Relaxed crystal structures

Hg3HfTe2F6 (P-3m1), relaxed in optB86b-vdW:
{"group": "P-3m1", "cell": {"a": 7.983, "c": 4.854}, "sites": [["Hg", "3e", 0.5, 0, 0], ["Hf", "1b", 0, 0, 0.5], ["Te", "2d", "1/3", "2/3", 0.2824], ["F", "6i", 0.1211, 0.8789, 0.2693]]}

InTeCl (Pmmn), relaxed in optB86b-vdW:
{"group": "Pmmn", "origin": 2, "cell": {"a": 4.118, "b": 5.099, "c": 8.676}, "sites": [["In", "2a", 0.25, 0.25, 0.2592], ["Te", "2b", 0.25, 0.75, 0.4032], ["Cl", "2b", 0.25, 0.75, 0.9255]]}

InTeBr (P21/c), relaxed in optB86b-vdW:
{"group": "P2_1/c", "cell": {"a": 7.331, "b": 7.601, "c": 8.452, "beta": 117.98}, "sites": [["In", "4e", 0.0226, 0.2009, 0.8827], ["Te", "4e", 0.7732, 0.1302, 0.055], ["Br", "4e", 0.321, 0.4048, 0.0875]]}

InTeCl (Pnnm), relaxed in optB86b-vdW:
{"group": "Pnnm", "cell": {"a": 6.139, "b": 14.216, "c": 4.381}, "sites": [["In", "4g", 0.5383, 0.3133, 0], ["Te", "4g", 0.3119, 0.1396, 0], ["Cl", "4g", 0.2474, 0.4289, 0]]}

InTeCl (C2/m), relaxed in optB86b-vdW:
{"group": "C2/m", "cell": {"a": 14.496, "b": 4.402, "c": 6.221, "beta": 97.69}, "sites": [["In", "4i", 0.1423, 0, -0.0246], ["Te", "4i", 0.3177, 0, 0.2822], ["Cl", "4i", 0.0428, 0, 0.2649]]}

ZnGaTeCl3 (C2/m), relaxed in optB86b-vdW:
{"group": "C2/m", "cell": {"a": 12.752, "b": 3.947, "c": 15.564, "beta": 121.06}, "sites": [["Ga", "4i", 0.8473, 0, 0.3052], ["Te", "4i", 0.4932, 0, 0.3285], ["Zn", "4i", 0.4728, 0, 0.1537], ["Cl", "4i", 0.6634, 0, 0.1561], ["Cl", "4i", 0.8899, 0, 0.0623], ["Cl", "4i", 0.8092, 0, 0.4267]]}

In2TeSeCl2 (Cm), relaxed in optB86b-vdW:
{"group": "Cm", "cell": {"a": 14.216, "b": 4.26, "c": 6.202, "beta": 97.81}, "sites": [["In", "2a", 0.147, 0, 0.98], ["In", "2a", 0.8642, 0, 0.0444], ["Te", "2a", 0.3192, 0, 0.3038], ["Se", "2a", 0.6929, 0, 0.7605], ["Cl", "2a", 0.0489, 0, 0.2782], ["Cl", "2a", 0.9635, 0, 0.7483]]}

HgInTeCl3 (P21/m), relaxed in optB86b-vdW:
{"group": "P2_1/m", "cell": {"a": 7.468, "b": 7.719, "c": 5.96, "beta": 89.51}, "sites": [["Hg", "2a", 0, 0, 0], ["In", "2e", 0.4823, 0.25, -0.0031], ["Te", "2e", 0.1521, 0.25, 0.256], ["Cl", "2e", 0.7485, 0.25, 0.7457], ["Cl", "4f", 0.6299, 0.0111, 0.2508]]}

CdGa2Te2Cl4 (P2/m), relaxed in r2SCAN+rVV10:
{"group": "P2/m", "cell": {"a": 5.947, "b": 4.125, "c": 10.402, "beta": 94.51}, "sites": [["Cd", "1a", 0, 0, 0], ["Te", "2m", 0.2312, 0, 0.2506], ["Ga", "2n", 0.5001, 0.5, 0.2581], ["Cl", "2n", 0.7378, 0.5, 0.0903], ["Cl", "2n", 0.7521, 0.5, 0.4185]]}

HgGa2Te2Cl4 (P2/m), relaxed in optB86b-vdW:
{"group": "P2/m", "cell": {"a": 6.245, "b": 4.121, "c": 10.698, "beta": 102.55}, "sites": [["Hg", "1a", 0, 0, 0], ["Te", "2m", 0.2241, 0, 0.2498], ["Ga", "2n", 0.499, 0.5, 0.2587], ["Cl", "2n", 0.7164, 0.5, 0.1175], ["Cl", "2n", 0.738, 0.5, 0.4406]]}

HgIn2Te2Cl4 (P2/m), relaxed in optB86b-vdW:
{"group": "P2/m", "cell": {"a": 6.323, "b": 4.42, "c": 10.127, "beta": 96.74}, "sites": [["Hg", "1a", 0, 0, 0], ["Te", "2m", 0.1808, 0, 0.2591], ["In", "2n", 0.4625, 0.5, 0.2632], ["Cl", "2n", 0.7239, 0.5, 0.0996], ["Cl", "2n", 0.746, 0.5, 0.4438]]}

HgGa2Te2Br4 (P2/m), relaxed in r2SCAN+rVV10:
{"group": "P2/m", "cell": {"a": 6.659, "b": 4.115, "c": 11.324, "beta": 105.82}, "sites": [["Hg", "1a", 0, 0, 0], ["Te", "2m", 0.2512, 0, 0.2332], ["Ga", "2n", 0.5081, 0.5, 0.248], ["Br", "2n", 0.7334, 0.5, 0.1182], ["Br", "2n", 0.7341, 0.5, 0.4417]]}

InTeCl (Pm), relaxed in optB86b-vdW:
{"group": "Pm", "cell": {"a": 6.174, "b": 4.39, "c": 14.65, "beta": 94.98}, "sites": [["In", "1a", 0.551, 0, 0.0616], ["In", "1b", 0.0249, 0.5, 0.9339], ["In", "1a", 0.5385, 0, 0.3994], ["In", "1b", 0.4646, 0.5, 0.5903], ["Te", "1a", 0.2922, 0, 0.8922], ["Te", "1b", 0.8355, 0.5, 0.1031], ["Te", "1a", 0.7528, 0, 0.5857], ["Te", "1b", 0.2504, 0.5, 0.405], ["Cl", "1a", 0.2913, 0, 0.1775], ["Cl", "1b", 0.7161, 0.5, 0.8193], ["Cl", "1a", 0.8256, 0, 0.3001], ["Cl", "1b", 0.1826, 0.5, 0.6921]]}

In2Te2BrCl (Pm), relaxed in optB86b-vdW:
{"group": "Pm", "cell": {"a": 6.194, "b": 4.374, "c": 15.309, "beta": 93.84}, "sites": [["In", "1a", 0.551, 0, 0.0598], ["In", "1b", 0.0311, 0.5, 0.9354], ["In", "1a", 0.5524, 0, 0.4041], ["In", "1b", 0.482, 0.5, 0.587], ["Te", "1a", 0.3038, 0, 0.8973], ["Te", "1b", 0.8364, 0.5, 0.0974], ["Te", "1a", 0.7718, 0, 0.5791], ["Te", "1b", 0.2627, 0.5, 0.4123], ["Cl", "1a", 0.2941, 0, 0.1725], ["Cl", "1b", 0.7358, 0.5, 0.8233], ["Br", "1a", 0.8402, 0, 0.2953], ["Br", "1b", 0.1954, 0.5, 0.6964]]}

In2Te2BrCl (Pm), relaxed in r2SCAN+rVV10:
{"group": "Pm", "cell": {"a": 6.277, "b": 4.353, "c": 14.985, "beta": 93.99}, "sites": [["In", "1a", 0.551, 0, 0.06], ["In", "1b", 0.0303, 0.5, 0.9362], ["In", "1a", 0.5504, 0, 0.4003], ["In", "1b", 0.4774, 0.5, 0.5887], ["Te", "1a", 0.2953, 0, 0.8981], ["Te", "1b", 0.8286, 0.5, 0.098], ["Te", "1a", 0.7591, 0, 0.5797], ["Te", "1b", 0.2689, 0.5, 0.4106], ["Br", "1a", 0.2899, 0, 0.1824], ["Br", "1b", 0.7267, 0.5, 0.8152], ["Cl", "1a", 0.8282, 0, 0.3014], ["Cl", "1b", 0.207, 0.5, 0.691]]}

In2Te2ICl (Pm), relaxed in r2SCAN+rVV10:
{"group": "Pm", "cell": {"a": 6.435, "b": 4.347, "c": 15.589, "beta": 93.09}, "sites": [["In", "1a", 0.551, 0, 0.057], ["In", "1b", 0.0356, 0.5, 0.9408], ["In", "1a", 0.5597, 0, 0.4041], ["In", "1b", 0.4805, 0.5, 0.5856], ["Te", "1a", 0.2972, 0, 0.904], ["Te", "1b", 0.8221, 0.5, 0.094], ["Te", "1a", 0.7579, 0, 0.5758], ["Te", "1b", 0.2825, 0.5, 0.4154], ["I", "1a", 0.2834, 0, 0.1875], ["I", "1b", 0.732, 0.5, 0.8117], ["Cl", "1a", 0.8292, 0, 0.3069], ["Cl", "1b", 0.2211, 0.5, 0.6873]]}

In4Te3SeCl4 (Pm), relaxed in r2SCAN+rVV10:
{"group": "Pm", "cell": {"a": 6.063, "b": 4.293, "c": 14.621, "beta": 93.94}, "sites": [["In", "1a", 0.551, 0, 0.0616], ["In", "1b", 0.0492, 0.5, 0.9326], ["In", "1a", 0.5536, 0, 0.4068], ["In", "1b", 0.4932, 0.5, 0.6014], ["Se", "1a", 0.2972, 0, 0.9084], ["Te", "1b", 0.8405, 0.5, 0.0991], ["Te", "1a", 0.785, 0, 0.5871], ["Te", "1b", 0.2613, 0.5, 0.4207], ["Cl", "1a", 0.2975, 0, 0.1809], ["Cl", "1b", 0.7393, 0.5, 0.823], ["Cl", "1a", 0.8308, 0, 0.3009], ["Cl", "1b", 0.2159, 0.5, 0.7073]]}

In2Te2BrCl (Pm), relaxed in optB86b-vdW:
{"group": "Pm", "cell": {"a": 6.284, "b": 4.372, "c": 14.946, "beta": 94.39}, "sites": [["In", "1a", 0.551, 0, 0.06], ["In", "1b", 0.0288, 0.5, 0.9387], ["In", "1a", 0.5443, 0, 0.4024], ["In", "1b", 0.4648, 0.5, 0.59], ["Te", "1a", 0.2924, 0, 0.8961], ["Te", "1b", 0.8302, 0.5, 0.1027], ["Te", "1a", 0.7509, 0, 0.5845], ["Te", "1b", 0.2584, 0.5, 0.4092], ["Br", "1a", 0.284, 0, 0.1824], ["Br", "1b", 0.7145, 0.5, 0.8181], ["Cl", "1a", 0.826, 0, 0.3038], ["Cl", "1b", 0.1901, 0.5, 0.692]]}
